Relaxed crystal structures

Sc2VO5 (P1), relaxed in r2SCAN+U:
{"group": "P1", "cell": {"a": 7.755, "b": 7.801, "c": 9.103, "alpha": 64.82, "beta": 64.91, "gamma": 89.68}, "sites": [["Sc", "1a", 0, 0, 0], ["Sc", "1a", 0.012, 0.459, 0.7278], ["Sc", "1a", 0.1301, 0.8653, 0.3584], ["Sc", "1a", 0.1645, 0.348, 0.0364], ["Sc", "1a", 0.2712, 0.8099, 0.7327], ["Sc", "1a", 0.533, 0.7657, 0.3672], ["Sc", "1a", 0.6125, 0.5851, 0.7414], ["Sc", "1a", 0.7601, 0.0949, 0.3996], ["Sc", "1a", 0.8057, 0.6139, 0.0305], ["Sc", "1a", 0.8579, 0.5005, 0.3989], ["V", "1a", 0.3161, 0.3087, 0.3806], ["V", "1a", 0.3821, 0.7637, 0.0466], ["V", "1a", 0.4378, 0.2318, 0.7135], ["V", "1a", 0.5849, 0.1793, 0.0474], ["V", "1a", 0.8561, 0.0374, 0.7101], ["O", "1a", 0.0087, 0.8951, 0.824], ["O", "1a", 0.0159, 0.0565, 0.199], ["O", "1a", 0.0625, 0.558, 0.8834], ["O", "1a", 0.0831, 0.3157, 0.5189], ["O", "1a", 0.1423, 0.6854, 0.2274], ["O", "1a", 0.1741, 0.2764, 0.8262], ["O", "1a", 0.2437, 0.7298, 0.534], ["O", "1a", 0.3081, 0.9541, 0.881], ["O", "1a", 0.3111, 0.2129, 0.2433], ["O", "1a", 0.3529, 0.6075, 0.9338], ["O", "1a", 0.4089, 0.1641, 0.5195], ["O", "1a", 0.4305, 0.917, 0.1567], ["O", "1a", 0.4602, 0.2879, 0.9019], ["O", "1a", 0.4668, 0.5371, 0.2425], ["O", "1a", 0.5641, 0.506, 0.5523], ["O", "1a", 0.5644, 0.8323, 0.564], ["O", "1a", 0.6559, 0.0771, 0.2235], ["O", "1a", 0.6558, 0.8138, 0.891], ["O", "1a", 0.7035, 0.1928, 0.6043], ["O", "1a", 0.7246, 0.4486, 0.9295], ["O", "1a", 0.8028, 0.7364, 0.1971], ["O", "1a", 0.8209, 0.1571, 0.8713], ["O", "1a", 0.8911, 0.3812, 0.2294], ["O", "1a", 0.8956, 0.6162, 0.5563], ["O", "1a", 0.9415, 0.9781, 0.5313]]}

RhVO4 (P21), relaxed in r2SCANh:
{"group": "P2_1", "cell": {"a": 5.805, "b": 4.617, "c": 5.339, "beta": 122.41}, "sites": [["Rh", "2a", 0.2479, 0.995, 0.7543], ["V", "2a", 0.7654, 0.0469, 0.7326], ["O", "2a", 0.0788, 0.2085, 0.9499], ["O", "2a", 0.8712, 0.8135, 0.5395], ["O", "2a", 0.3814, 0.6737, 0.056], ["O", "2a", 0.5869, 0.3038, 0.443]]}
